Relaxed crystal structures

GaSiO3 (C2/c), relaxed in r2SCAN:
{"group": "C2/c", "cell": {"a": 9.699, "b": 8.96, "c": 5.356, "beta": 106.26}, "sites": [["Ga", "4e", 0, 0.2923, 0.25], ["Ga", "4e", 0, 0.8972, 0.25], ["Si", "8f", 0.2875, 0.0883, 0.2087], ["O", "8f", 0.111, 0.0686, 0.1211], ["O", "8f", 0.3548, 0.2524, 0.2729], ["O", "8f", 0.3424, 0.0101, -0.0223]]}
